Relaxed crystal structures

TlF (Pbcm), relaxed in PBE:
{"group": "Pbcm", "cell": {"a": 6.629, "b": 6.08, "c": 5.166}, "sites": [["Tl", "4d", 0.2676, -0.0047, 0.25], ["F", "4d", 0.3665, 0.591, 0.25]]}

TlF (Fm-3m), relaxed in PBE:
{"group": "Fm-3m", "cell": {"a": 5.688}, "sites": [["Tl", "4a", 0, 0, 0], ["F", "4b", 0.5, 0.5, 0.5]]}

TlF (Pm-3m), relaxed in PBE:
{"group": "Pm-3m", "cell": {"a": 3.429}, "sites": [["Tl", "1a", 0, 0, 0], ["F", "1b", 0.5, 0.5, 0.5]]}

TlF (P4/nmm), relaxed in PBE:
{"group": "P4/nmm", "origin": 2, "cell": {"a": 4.394, "c": 5.765}, "sites": [["Tl", "2c", 0.25, 0.25, 0.2354], ["F", "2a", 0.75, 0.25, 0]]}

TlF (P213), relaxed in PBE:
{"group": "P2_13", "cell": {"a": 5.831}, "sites": [["Tl", "4a", 0.2403, 0.2403, 0.2403], ["F", "4a", 0.8453, 0.8453, 0.8453]]}

TlF (P63/mmc), relaxed in PBE:
{"group": "P6_3/mmc", "cell": {"a": 3.89, "c": 7.015}, "sites": [["Tl", "2a", 0, 0, 0], ["F", "2c", "1/3", "2/3", 0.25]]}

TlF (I-43m), relaxed in PBE:
{"group": "I-43m", "cell": {"a": 6.93}, "sites": [["Tl", "8c", 0.2155, 0.2155, 0.2155], ["F", "2a", 0, 0, 0], ["F", "6b", 0, 0.5, 0.5]]}

TlF (I213), relaxed in PBE:
{"group": "I2_13", "cell": {"a": 6.869}, "sites": [["Tl", "8a", 0.0018, 0.0018, 0.0018], ["F", "8a", 0.2397, 0.2397, 0.2397]]}

TlF (F-43m), relaxed in PBE:
{"group": "F-43m", "cell": {"a": 6.16}, "sites": [["Tl", "4a", 0, 0, 0], ["F", "4c", 0.25, 0.25, 0.25]]}
